Relaxed surfaces of Sr3BiO6 (R-3)

Miller indices refer to the conventional cell with roughly a = 10.2 Å, c = 12.0 Å. A slab's termination, or an adsorbate's site, needn't be the most stable one. Unless it was free, the lattice is the bulk crystal's, which may come from another functional.

A (21-31) slab (12 Bi, 72 O and 36 Sr atoms, net moment 5.7 μB), relaxed in RPBE with the first 46 atoms held:
120
Lattice="7.1975 0 0 -1.1951 31.8073 0 0 0 25.2222" pbc="T T F"
O 1.651 6.539 10.868
O 1.054 22.442 10.868
O 6.423 8.227 11.015
O 2.595 10.445 10.954
O 5.826 24.13 11.015
O 1.997 26.349 10.954
Bi 6.799 6.139 11.409
Bi 6.202 22.043 11.409
O -0.023 4.052 11.803
O -0.62 19.955 11.803
O 3.806 1.833 11.865
O 3.208 17.737 11.865
O 4.749 5.739 11.951
O 4.152 21.643 11.951
O 5.059 11.073 12.387
O 4.462 26.977 12.387
O 2.439 12.908 12.513
O 1.841 28.812 12.513
Sr -0.245 12.699 12.612
Sr -0.842 28.603 12.612
O 5.856 15.018 12.666
O 5.259 30.921 12.666
Sr 1.498 2.357 12.861
Sr 3.284 15.24 12.872
Sr 0.901 18.261 12.861
Sr 2.686 31.144 12.872
Bi 3.001 10.882 13.036
Bi 2.404 26.786 13.036
Sr 5.102 3.504 13.211
Sr 2.719 6.525 13.2
Sr 4.504 19.407 13.211
Sr 2.121 22.428 13.2
O 0.146 6.747 13.406
O -0.452 22.651 13.406
Sr 6.247 9.066 13.46
Sr 5.649 24.969 13.46
O 3.564 8.857 13.559
O 2.966 24.76 13.559
O 0.943 10.692 13.685
O 0.346 26.596 13.685
O 1.85 0.122 14.121
O 1.253 16.025 14.121
O 2.794 4.028 14.207
O 2.196 19.932 14.207
O 6.623 1.81 14.269
O 6.025 17.713 14.269
O 6.467 14.251 7.51
Bi 5.796 28.243 8.105
O 2.244 4.004 8.282
O -0.149 10.565 8.418
Bi 6.345 12.471 8.394
O 3.383 3.399 8.594
O -0.793 26.365 8.695
O 4.419 12.023 8.842
O 3.866 27.968 8.786
O 3.383 8.146 8.861
O 2.823 23.856 8.869
O 2.188 19.227 9.12
O 5.477 1.562 9.199
O 4.863 17.645 9.208
Sr -0.081 3.357 9.368
O 6.217 5.573 9.416
Sr -0.407 19.19 9.362
O 5.666 21.406 9.425
Sr 3.783 5.923 9.59
Sr 3.153 21.491 9.617
Sr 1.204 8.874 9.663
Sr 0.64 24.719 9.696
O -0.579 29.29 9.799
Bi 3.545 1.249 9.914
Sr 6.062 15.539 9.925
Bi 2.886 17.372 9.878
Sr 4.799 9.822 9.995
Sr 2.526 12.945 10.01
Sr 4.248 25.721 9.971
Sr 1.921 28.707 9.992
O 1.436 1.351 10.052
O 0.002 13.169 10.168
O 3.369 15.3 10.179
O 0.773 17.079 10.256
O 2.786 31.067 10.257
Sr 5.526 31.409 10.275
Bi 6.399 15.641 14.646
Bi 5.791 31.542 14.66
O 6.068 29.354 15.041
O -0.457 13.408 15.138
O 3.69 31.222 15.179
O 4.189 15.251 15.321
O 2.793 27.14 15.271
O 3.276 11.309 15.392
O 5.282 4.723 15.829
Sr 0.124 6.05 15.802
Sr 0.913 11.55 15.839
O 4.654 20.691 15.826
Sr -0.54 22.077 15.802
O 2.725 6.476 15.921
O 2.064 22.457 15.938
Sr 2.856 24.768 15.926
Sr 0.53 27.919 15.929
Sr 3.418 8.807 16.021
Sr 4.651 13.108 16.083
Bi 3.183 4.345 16.201
O 6.068 9.458 16.168
Bi 2.562 20.347 16.188
O 5.493 24.487 16.205
Sr 3.927 29.102 16.229
Sr 2.192 16.474 16.287
Sr 2.792 0.203 16.472
O -0.618 25.305 16.472
O 0.285 0.264 16.666
Sr 6.413 2.513 16.679
O -0.269 16.182 16.653
Sr 5.824 18.48 16.651
O 0.566 20.074 16.84
O 1.176 4.134 16.853
O -0.148 8.636 16.893
O 3.84 2.501 16.974
O 3.252 18.511 16.997
O 1.059 9.352 17.104
O 1.834 29.57 17.161

A (21-31) slab (12 Bi, 72 O and 36 Sr atoms, net moment 5.8 μB), relaxed in RPBE with the first 78 atoms held:
120
Lattice="7.1975 0 0 -1.1951 31.8073 0 0 0 25.2222" pbc="T T F"
O 6.467 14.251 6.26
Bi 5.796 28.243 6.855
O 2.244 4.004 7.032
Bi 6.345 12.471 7.144
O -0.149 10.565 7.168
O 3.383 3.399 7.344
O -0.793 26.365 7.445
O 3.866 27.968 7.536
O 3.383 8.146 7.611
O 4.419 12.023 7.592
O 2.823 23.856 7.619
O 5.477 1.562 7.949
O 2.188 19.227 7.87
O 4.863 17.645 7.958
Sr -0.081 3.357 8.118
Sr -0.407 19.19 8.112
O 6.217 5.573 8.166
O 5.666 21.406 8.175
Sr 3.783 5.923 8.34
Sr 1.204 8.874 8.413
Sr 3.153 21.491 8.367
Sr 0.64 24.719 8.446
O -0.579 29.29 8.549
Bi 2.886 17.372 8.628
Bi 3.545 1.249 8.664
Sr 4.799 9.822 8.745
Sr 6.062 15.539 8.675
Sr 4.248 25.721 8.721
Sr 1.921 28.707 8.742
O 1.436 1.351 8.802
Sr 2.526 12.945 8.76
O 0.002 13.169 8.918
O 3.369 15.3 8.929
O 0.773 17.079 9.006
O 2.786 31.067 9.007
Sr 5.526 31.409 9.025
O 1.651 6.539 9.618
O 1.054 22.442 9.618
O 2.595 10.445 9.704
O 1.997 26.349 9.704
O 6.423 8.227 9.765
O 5.826 24.13 9.765
Bi 6.799 6.139 10.159
Bi 6.202 22.043 10.159
O 3.806 1.833 10.615
O -0.023 4.052 10.553
O 3.208 17.737 10.615
O -0.62 19.955 10.553
O 4.749 5.739 10.701
O 4.152 21.643 10.701
O 5.059 11.073 11.137
O 4.462 26.977 11.137
O 2.439 12.908 11.263
O 1.841 28.812 11.263
Sr -0.245 12.699 11.362
O 5.856 15.018 11.416
Sr -0.842 28.603 11.362
O 5.259 30.921 11.416
Sr 1.498 2.357 11.611
Sr 3.284 15.24 11.622
Sr 0.901 18.261 11.611
Sr 2.686 31.144 11.622
Bi 3.001 10.882 11.786
Bi 2.404 26.786 11.786
Sr 5.102 3.504 11.961
Sr 2.719 6.525 11.95
Sr 4.504 19.407 11.961
Sr 2.121 22.428 11.95
O 0.146 6.747 12.156
Sr 6.247 9.066 12.21
O -0.452 22.651 12.156
Sr 5.649 24.969 12.21
O 3.564 8.857 12.309
O 2.966 24.76 12.309
O 0.943 10.692 12.435
O 0.346 26.596 12.435
O 1.85 0.122 12.871
O 1.253 16.025 12.871
O 2.807 4.017 12.834
O 2.219 19.918 12.894
O 6.625 1.873 13.018
O 5.979 17.753 13.082
Bi 6.389 15.658 13.403
Bi 5.785 31.572 13.404
O 6.068 29.374 13.793
O -0.458 13.415 13.889
O 3.688 31.247 13.922
O 2.79 27.143 14.017
O 3.274 11.305 14.144
O 4.186 15.248 14.07
O 5.246 4.735 14.538
Sr 0.086 6.068 14.532
Sr -0.559 22.096 14.547
O 2.693 6.466 14.62
Sr 0.912 11.553 14.588
O 4.637 20.702 14.578
O 2.051 22.453 14.656
Sr 2.85 24.767 14.671
Sr 0.524 27.921 14.676
Sr 3.406 8.8 14.763
Sr 4.653 13.105 14.832
Bi 3.149 4.335 14.86
O 6.059 9.424 14.918
Bi 2.546 20.343 14.895
Sr 2.187 16.467 15.039
O 5.468 24.489 14.955
Sr 3.923 29.114 14.964
Sr 2.776 0.201 15.218
O -0.611 25.273 15.205
O 0.27 0.288 15.409
Sr 6.386 2.527 15.411
O -0.274 16.184 15.412
Sr 5.805 18.495 15.424
O 1.148 4.127 15.514
O 0.55 20.08 15.545
O 3.804 2.506 15.659
O -0.156 8.627 15.667
O 3.224 18.516 15.731
O 1.053 9.349 15.85
O 1.833 29.569 15.903

A (21-31) slab (12 Bi, 72 O and 36 Sr atoms, net moment 5.7 μB), relaxed in RPBE with the first 78 atoms held:
120
Lattice="7.1975 0 0 -1.1951 31.8073 0 0 0 25.2222" pbc="T T F"
O 1.834 29.57 6.812
O 1.059 9.352 6.868
O 3.84 2.501 6.998
O 3.252 18.511 6.975
O 1.176 4.134 7.119
O -0.148 8.636 7.079
O 0.566 20.074 7.132
O 0.285 0.264 7.306
Sr 6.413 2.513 7.293
O -0.269 16.182 7.319
Sr 5.824 18.48 7.321
Sr 2.792 0.203 7.5
O -0.618 25.305 7.5
Sr 2.192 16.474 7.685
Sr 3.927 29.102 7.743
Bi 3.183 4.345 7.771
O 6.068 9.458 7.804
Bi 2.562 20.347 7.784
O 5.493 24.487 7.767
Sr 4.651 13.108 7.889
Sr 3.418 8.807 7.951
O 2.064 22.457 8.034
Sr 2.856 24.768 8.046
Sr 0.53 27.919 8.043
O 5.282 4.723 8.144
O 2.725 6.476 8.051
Sr 0.913 11.55 8.133
O 4.654 20.691 8.146
Sr 0.124 6.05 8.17
Sr -0.54 22.077 8.171
O 3.276 11.309 8.58
O 4.189 15.251 8.651
O 2.793 27.14 8.702
O -0.457 13.408 8.834
O 3.69 31.222 8.793
O 6.068 29.354 8.931
Bi 6.399 15.641 9.326
Bi 5.791 31.542 9.312
O 6.623 1.81 9.704
O 6.025 17.713 9.704
O 2.794 4.028 9.765
O 2.196 19.932 9.765
O 1.85 0.122 9.851
O 1.253 16.025 9.851
O 0.943 10.692 10.287
O 0.346 26.596 10.287
O 3.564 8.857 10.413
O 2.966 24.76 10.413
Sr 6.247 9.066 10.513
Sr 5.649 24.969 10.513
O 0.146 6.747 10.566
O -0.452 22.651 10.566
Sr 5.102 3.504 10.761
Sr 2.719 6.525 10.772
Sr 4.504 19.407 10.761
Sr 2.121 22.428 10.772
Bi 3.001 10.882 10.936
Bi 2.404 26.786 10.936
Sr 1.498 2.357 11.111
Sr 3.284 15.24 11.101
Sr 0.901 18.261 11.111
Sr 2.686 31.144 11.101
O 5.856 15.018 11.306
O 5.259 30.921 11.306
Sr -0.245 12.699 11.36
Sr -0.842 28.603 11.36
O 2.439 12.908 11.459
O 1.841 28.812 11.459
O 5.059 11.073 11.585
O 4.462 26.977 11.585
O 4.749 5.739 12.022
O 4.152 21.643 12.022
O 3.806 1.833 12.107
O 3.208 17.737 12.107
O -0.023 4.052 12.169
O -0.62 19.955 12.169
Bi 6.799 6.139 12.563
Bi 6.202 22.043 12.563
O 6.4 8.251 12.898
O 5.835 24.141 12.863
O 2.5 10.407 12.961
O 1.93 26.3 12.976
O 1.687 6.489 13.127
O 1.099 22.367 13.114
O 0.769 17.081 13.716
O 2.78 31.059 13.72
Sr 5.528 31.405 13.699
O -0.018 13.168 13.808
O 3.362 15.297 13.799
O 1.437 1.351 13.917
Sr 4.744 9.803 13.931
Sr 2.498 12.949 13.954
Sr 4.221 25.691 13.961
Sr 1.902 28.689 13.969
Bi 3.546 1.244 14.058
Sr 6.054 15.542 14.053
Bi 2.884 17.369 14.095
O -0.595 29.271 14.17
Sr 1.157 8.862 14.297
Sr 0.616 24.686 14.262
Sr 3.79 5.897 14.389
Sr 3.162 21.473 14.361
Sr -0.075 3.364 14.601
O 6.235 5.594 14.559
Sr -0.407 19.205 14.604
O 5.682 21.442 14.552
O 5.483 1.563 14.761
O 4.863 17.653 14.759
O 2.184 19.214 14.871
O 3.343 8.122 15.087
O 4.378 11.991 15.099
O 2.808 23.837 15.07
O 3.839 27.928 15.159
O -0.823 26.329 15.257
O 3.387 3.38 15.395
O -0.194 10.545 15.543
Bi 6.3 12.45 15.562
O 2.25 3.984 15.713
Bi 5.766 28.205 15.848
O 6.4 14.223 16.459

A (21-31) slab with C added as an adsorbate (12 Bi, 1 C, 72 O and 36 Sr atoms, net moment 3.7 μB), relaxed in RPBE with the first 78 atoms held:
121
Lattice="7.1975 0 0 -1.1951 31.8073 0 0 0 25.2222" pbc="T T F"
O 6.467 14.251 6.26
Bi 5.796 28.243 6.855
O 2.244 4.004 7.032
Bi 6.345 12.471 7.144
O -0.149 10.565 7.168
O 3.383 3.399 7.344
O -0.793 26.365 7.445
O 3.866 27.968 7.536
O 3.383 8.146 7.611
O 4.419 12.023 7.592
O 2.823 23.856 7.619
O 5.477 1.562 7.949
O 2.188 19.227 7.87
O 4.863 17.645 7.958
Sr -0.081 3.357 8.118
Sr -0.407 19.19 8.112
O 6.217 5.573 8.166
O 5.666 21.406 8.175
Sr 3.783 5.923 8.34
Sr 1.204 8.874 8.413
Sr 3.153 21.491 8.367
Sr 0.64 24.719 8.446
O -0.579 29.29 8.549
Bi 2.886 17.372 8.628
Bi 3.545 1.249 8.664
Sr 4.799 9.822 8.745
Sr 6.062 15.539 8.675
Sr 4.248 25.721 8.721
Sr 1.921 28.707 8.742
O 1.436 1.351 8.802
Sr 2.526 12.945 8.76
O 0.002 13.169 8.918
O 3.369 15.3 8.929
O 0.773 17.079 9.006
O 2.786 31.067 9.007
Sr 5.526 31.409 9.025
O 1.651 6.539 9.618
O 1.054 22.442 9.618
O 2.595 10.445 9.704
O 1.997 26.349 9.704
O 6.423 8.227 9.765
O 5.826 24.13 9.765
Bi 6.799 6.139 10.159
Bi 6.202 22.043 10.159
O 3.806 1.833 10.615
O -0.023 4.052 10.553
O 3.208 17.737 10.615
O -0.62 19.955 10.553
O 4.749 5.739 10.701
O 4.152 21.643 10.701
O 5.059 11.073 11.137
O 4.462 26.977 11.137
O 2.439 12.908 11.263
O 1.841 28.812 11.263
Sr -0.245 12.699 11.362
O 5.856 15.018 11.416
Sr -0.842 28.603 11.362
O 5.259 30.921 11.416
Sr 1.498 2.357 11.611
Sr 3.284 15.24 11.622
Sr 0.901 18.261 11.611
Sr 2.686 31.144 11.622
Bi 3.001 10.882 11.786
Bi 2.404 26.786 11.786
Sr 5.102 3.504 11.961
Sr 2.719 6.525 11.95
Sr 4.504 19.407 11.961
Sr 2.121 22.428 11.95
O 0.146 6.747 12.156
Sr 6.247 9.066 12.21
O -0.452 22.651 12.156
Sr 5.649 24.969 12.21
O 3.564 8.857 12.309
O 2.966 24.76 12.309
O 0.943 10.692 12.435
O 0.346 26.596 12.435
O 1.85 0.122 12.871
O 1.253 16.025 12.871
O 2.81 4.016 12.84
O 2.205 19.92 12.893
O 6.631 1.885 13.02
O 5.974 17.745 13.09
Bi 6.389 15.647 13.401
Bi 5.791 31.585 13.398
O -1.098 29.405 13.782
O -0.458 13.415 13.884
O 3.701 31.25 13.92
O 2.859 27.175 14.002
O 3.273 11.307 14.144
O 4.185 15.245 14.076
O 5.255 4.748 14.534
Sr 0.095 6.074 14.533
Sr -0.564 21.956 14.492
O 2.701 6.474 14.618
Sr 0.909 11.547 14.589
O 4.621 20.664 14.563
O 2.019 22.427 14.669
Sr 2.682 24.809 14.678
Sr 0.666 28.106 14.664
Sr 3.409 8.806 14.764
Sr 4.655 13.097 14.834
Bi 3.16 4.348 14.863
O 6.062 9.462 14.916
Bi 2.534 20.316 14.896
Sr 2.176 16.446 15.043
Sr 4.012 29.143 15.016
O 5.435 24.494 15.141
Sr 2.798 0.245 15.225
O 0.277 0.296 15.408
Sr 6.4 2.539 15.416
O -0.277 16.16 15.416
Sr 5.784 18.435 15.438
O 1.16 4.136 15.521
O 0.534 20.017 15.527
O -0.157 8.64 15.648
O 3.824 2.531 15.678
O 3.211 18.499 15.744
C 6.144 25.401 15.658
O 0.171 25.537 15.816
O 1.057 9.351 15.85
O 1.932 29.68 15.934

A (21-31) slab with C added as an adsorbate (12 Bi, 1 C, 72 O and 36 Sr atoms, net moment 5.7 μB), relaxed in RPBE with the first 78 atoms held:
121
Lattice="7.1975 0 0 -1.1951 31.8073 0 0 0 25.2222" pbc="T T F"
O 6.467 14.251 6.26
Bi 5.796 28.243 6.855
O 2.244 4.004 7.032
Bi 6.345 12.471 7.144
O -0.149 10.565 7.168
O 3.383 3.399 7.344
O -0.793 26.365 7.445
O 3.866 27.968 7.536
O 3.383 8.146 7.611
O 4.419 12.023 7.592
O 2.823 23.856 7.619
O 5.477 1.562 7.949
O 2.188 19.227 7.87
O 4.863 17.645 7.958
Sr -0.081 3.357 8.118
Sr -0.407 19.19 8.112
O 6.217 5.573 8.166
O 5.666 21.406 8.175
Sr 3.783 5.923 8.34
Sr 1.204 8.874 8.413
Sr 3.153 21.491 8.367
Sr 0.64 24.719 8.446
O -0.579 29.29 8.549
Bi 2.886 17.372 8.628
Bi 3.545 1.249 8.664
Sr 4.799 9.822 8.745
Sr 6.062 15.539 8.675
Sr 4.248 25.721 8.721
Sr 1.921 28.707 8.742
O 1.436 1.351 8.802
Sr 2.526 12.945 8.76
O 0.002 13.169 8.918
O 3.369 15.3 8.929
O 0.773 17.079 9.006
O 2.786 31.067 9.007
Sr 5.526 31.409 9.025
O 1.651 6.539 9.618
O 1.054 22.442 9.618
O 2.595 10.445 9.704
O 1.997 26.349 9.704
O 6.423 8.227 9.765
O 5.826 24.13 9.765
Bi 6.799 6.139 10.159
Bi 6.202 22.043 10.159
O 3.806 1.833 10.615
O -0.023 4.052 10.553
O 3.208 17.737 10.615
O -0.62 19.955 10.553
O 4.749 5.739 10.701
O 4.152 21.643 10.701
O 5.059 11.073 11.137
O 4.462 26.977 11.137
O 2.439 12.908 11.263
O 1.841 28.812 11.263
Sr -0.245 12.699 11.362
O 5.856 15.018 11.416
Sr -0.842 28.603 11.362
O 5.259 30.921 11.416
Sr 1.498 2.357 11.611
Sr 3.284 15.24 11.622
Sr 0.901 18.261 11.611
Sr 2.686 31.144 11.622
Bi 3.001 10.882 11.786
Bi 2.404 26.786 11.786
Sr 5.102 3.504 11.961
Sr 2.719 6.525 11.95
Sr 4.504 19.407 11.961
Sr 2.121 22.428 11.95
O 0.146 6.747 12.156
Sr 6.247 9.066 12.21
O -0.452 22.651 12.156
Sr 5.649 24.969 12.21
O 3.564 8.857 12.309
O 2.966 24.76 12.309
O 0.943 10.692 12.435
O 0.346 26.596 12.435
O 1.85 0.122 12.871
O 1.253 16.025 12.871
O 2.823 3.989 12.826
O 6.626 1.869 13.018
O 2.237 19.856 12.957
O 5.964 17.773 13.318
Bi 6.349 15.679 13.358
Bi 5.785 31.572 13.405
O 6.069 29.367 13.798
O 3.688 31.241 13.92
O 2.788 27.154 14.014
O 3.281 11.201 14.238
O 4.014 15.084 14.216
O 5.263 4.731 14.556
Sr 0.106 6.14 14.573
O 2.734 6.421 14.563
Sr -0.568 22.32 14.574
O 2.022 22.474 14.64
O 4.611 20.811 14.652
Sr 2.865 24.797 14.667
Sr 0.528 27.916 14.673
Sr 3.582 8.628 14.807
Sr 0.892 11.025 14.794
Bi 3.164 4.308 14.85
O 6.272 8.991 14.858
Bi 2.499 20.411 14.93
O 5.35 24.539 14.91
Sr 2.335 16.51 14.973
Sr 3.923 29.12 14.968
O -0.514 24.975 15.116
Sr 2.78 0.195 15.217
Sr 4.178 13.08 15.265
O 0.273 0.288 15.409
Sr 6.407 2.546 15.408
O 1.171 4.142 15.523
Sr 5.69 18.864 15.506
O 0.514 20.165 15.614
O 3.82 2.482 15.653
O 3.207 18.602 15.811
O 1.274 8.952 15.925
O -0.413 13.054 15.897
O 1.831 29.559 15.904
O -0.074 8.435 15.997
C 0.721 13.61 16.108
O 0.986 14.777 16.466

A (21-31) slab with C added as an adsorbate (12 Bi, 1 C, 72 O and 36 Sr atoms, net moment 3.3 μB), relaxed in RPBE with the first 78 atoms held:
121
Lattice="7.1975 0 0 -1.1951 31.8073 0 0 0 25.2222" pbc="T T F"
O 1.834 29.57 6.812
O 1.059 9.352 6.868
O 3.84 2.501 6.998
O 3.252 18.511 6.975
O 1.176 4.134 7.119
O -0.148 8.636 7.079
O 0.566 20.074 7.132
O 0.285 0.264 7.306
Sr 6.413 2.513 7.293
O -0.269 16.182 7.319
Sr 5.824 18.48 7.321
Sr 2.792 0.203 7.5
O -0.618 25.305 7.5
Sr 2.192 16.474 7.685
Sr 3.927 29.102 7.743
Bi 3.183 4.345 7.771
O 6.068 9.458 7.804
Bi 2.562 20.347 7.784
O 5.493 24.487 7.767
Sr 4.651 13.108 7.889
Sr 3.418 8.807 7.951
O 2.064 22.457 8.034
Sr 2.856 24.768 8.046
Sr 0.53 27.919 8.043
O 5.282 4.723 8.144
O 2.725 6.476 8.051
Sr 0.913 11.55 8.133
O 4.654 20.691 8.146
Sr 0.124 6.05 8.17
Sr -0.54 22.077 8.171
O 3.276 11.309 8.58
O 4.189 15.251 8.651
O 2.793 27.14 8.702
O -0.457 13.408 8.834
O 3.69 31.222 8.793
O 6.068 29.354 8.931
Bi 6.399 15.641 9.326
Bi 5.791 31.542 9.312
O 6.623 1.81 9.704
O 6.025 17.713 9.704
O 2.794 4.028 9.765
O 2.196 19.932 9.765
O 1.85 0.122 9.851
O 1.253 16.025 9.851
O 0.943 10.692 10.287
O 0.346 26.596 10.287
O 3.564 8.857 10.413
O 2.966 24.76 10.413
Sr 6.247 9.066 10.513
Sr 5.649 24.969 10.513
O 0.146 6.747 10.566
O -0.452 22.651 10.566
Sr 5.102 3.504 10.761
Sr 2.719 6.525 10.772
Sr 4.504 19.407 10.761
Sr 2.121 22.428 10.772
Bi 3.001 10.882 10.936
Bi 2.404 26.786 10.936
Sr 1.498 2.357 11.111
Sr 3.284 15.24 11.101
Sr 0.901 18.261 11.111
Sr 2.686 31.144 11.101
O 5.856 15.018 11.306
O 5.259 30.921 11.306
Sr -0.245 12.699 11.36
Sr -0.842 28.603 11.36
O 2.439 12.908 11.459
O 1.841 28.812 11.459
O 5.059 11.073 11.585
O 4.462 26.977 11.585
O 4.749 5.739 12.022
O 4.152 21.643 12.022
O 3.806 1.833 12.107
O 3.208 17.737 12.107
O -0.023 4.052 12.169
O -0.62 19.955 12.169
Bi 6.799 6.139 12.563
Bi 6.202 22.043 12.563
O 6.439 8.275 12.911
O 2.508 10.398 12.957
O 1.893 26.308 12.968
O 1.687 6.482 13.126
O 5.706 23.969 13.166
O 0.883 22.086 13.533
O 3.477 15.143 13.631
O 0.656 17.325 13.625
O 0.059 13.355 13.726
O 2.764 31.099 13.715
Sr 5.506 31.461 13.678
Sr 6.115 15.568 13.849
O 1.424 1.386 13.904
Sr 4.711 9.721 13.863
Sr 2.562 12.79 13.967
Sr 1.875 28.79 13.98
Bi 3.532 1.282 14.064
Bi 2.781 17.094 14.083
Sr 4.197 25.936 14.077
O -0.579 29.366 14.196
Sr 1.186 8.872 14.341
Sr 3.78 5.882 14.4
Sr 3.231 22.218 14.407
Sr 0.605 24.871 14.447
Sr 0.149 19.513 14.548
Sr -0.075 3.387 14.608
O 6.235 5.617 14.562
O 5.471 1.596 14.766
O 3.346 8.096 15.069
O 4.588 11.868 15.071
O 5.211 20.806 15.137
O 5.075 18.56 15.204
C 4.467 19.699 15.208
O 3.17 19.818 15.242
O 2.775 24.33 15.202
O 3.849 28.148 15.167
O -0.836 26.502 15.33
O 3.369 3.381 15.436
Bi 6.43 12.606 15.503
O 0.43 10.982 15.627
O 2.227 3.986 15.746
Bi 5.764 28.395 15.909
O 6.275 14.452 16.259

A (21-31) slab with N added as an adsorbate (12 Bi, 1 N, 72 O and 36 Sr atoms, net moment 4.7 μB), relaxed in RPBE with the first 78 atoms held:
121
Lattice="7.1975 0 0 -1.1951 31.8073 0 0 0 25.2222" pbc="T T F"
O 6.467 14.251 6.26
Bi 5.796 28.243 6.855
O 2.244 4.004 7.032
Bi 6.345 12.471 7.144
O -0.149 10.565 7.168
O 3.383 3.399 7.344
O -0.793 26.365 7.445
O 3.866 27.968 7.536
O 3.383 8.146 7.611
O 4.419 12.023 7.592
O 2.823 23.856 7.619
O 5.477 1.562 7.949
O 2.188 19.227 7.87
O 4.863 17.645 7.958
Sr -0.081 3.357 8.118
Sr -0.407 19.19 8.112
O 6.217 5.573 8.166
O 5.666 21.406 8.175
Sr 3.783 5.923 8.34
Sr 1.204 8.874 8.413
Sr 3.153 21.491 8.367
Sr 0.64 24.719 8.446
O -0.579 29.29 8.549
Bi 2.886 17.372 8.628
Bi 3.545 1.249 8.664
Sr 4.799 9.822 8.745
Sr 6.062 15.539 8.675
Sr 4.248 25.721 8.721
Sr 1.921 28.707 8.742
O 1.436 1.351 8.802
Sr 2.526 12.945 8.76
O 0.002 13.169 8.918
O 3.369 15.3 8.929
O 0.773 17.079 9.006
O 2.786 31.067 9.007
Sr 5.526 31.409 9.025
O 1.651 6.539 9.618
O 1.054 22.442 9.618
O 2.595 10.445 9.704
O 1.997 26.349 9.704
O 6.423 8.227 9.765
O 5.826 24.13 9.765
Bi 6.799 6.139 10.159
Bi 6.202 22.043 10.159
O 3.806 1.833 10.615
O -0.023 4.052 10.553
O 3.208 17.737 10.615
O -0.62 19.955 10.553
O 4.749 5.739 10.701
O 4.152 21.643 10.701
O 5.059 11.073 11.137
O 4.462 26.977 11.137
O 2.439 12.908 11.263
O 1.841 28.812 11.263
Sr -0.245 12.699 11.362
O 5.856 15.018 11.416
Sr -0.842 28.603 11.362
O 5.259 30.921 11.416
Sr 1.498 2.357 11.611
Sr 3.284 15.24 11.622
Sr 0.901 18.261 11.611
Sr 2.686 31.144 11.622
Bi 3.001 10.882 11.786
Bi 2.404 26.786 11.786
Sr 5.102 3.504 11.961
Sr 2.719 6.525 11.95
Sr 4.504 19.407 11.961
Sr 2.121 22.428 11.95
O 0.146 6.747 12.156
Sr 6.247 9.066 12.21
O -0.452 22.651 12.156
Sr 5.649 24.969 12.21
O 3.564 8.857 12.309
O 2.966 24.76 12.309
O 0.943 10.692 12.435
O 0.346 26.596 12.435
O 1.85 0.122 12.871
O 1.253 16.025 12.871
O 2.221 19.905 12.904
O 6.624 1.828 13.014
O 2.758 4.072 12.955
O 5.992 17.768 13.083
Bi 6.388 15.676 13.393
Bi 5.789 31.53 13.397
O -1.09 29.342 13.781
O -0.492 13.445 13.882
O 3.693 31.173 13.92
O 2.802 27.118 14.006
O 4.176 15.302 14.069
O 3.273 11.434 14.18
O 5.273 4.442 14.447
Sr -0.107 5.916 14.478
Sr -0.555 22.099 14.548
Sr 0.872 11.611 14.58
O 4.639 20.702 14.575
O 2.366 6.893 14.709
O 2.049 22.447 14.655
Sr 2.862 24.752 14.673
Sr 0.528 27.853 14.685
Sr 3.527 9.151 14.811
O 6.104 9.633 14.9
Sr 4.659 13.214 14.913
Bi 2.549 20.344 14.901
O 5.467 24.48 14.95
Bi 3.168 4.033 15.021
Sr 2.173 16.504 15.036
Sr 3.963 29.05 14.971
Sr 2.758 -0.001 15.236
O -0.598 25.248 15.197
O 0.274 0.185 15.417
Sr 6.409 2.384 15.427
N 3.33 6.406 15.393
O -0.285 16.179 15.412
Sr 5.802 18.503 15.43
O 1.087 4.105 15.522
O 0.554 20.073 15.55
O -0.1 8.745 15.575
O 3.799 2.226 15.773
O 3.231 18.529 15.757
O 1.072 9.468 15.907
O 1.868 29.432 15.941
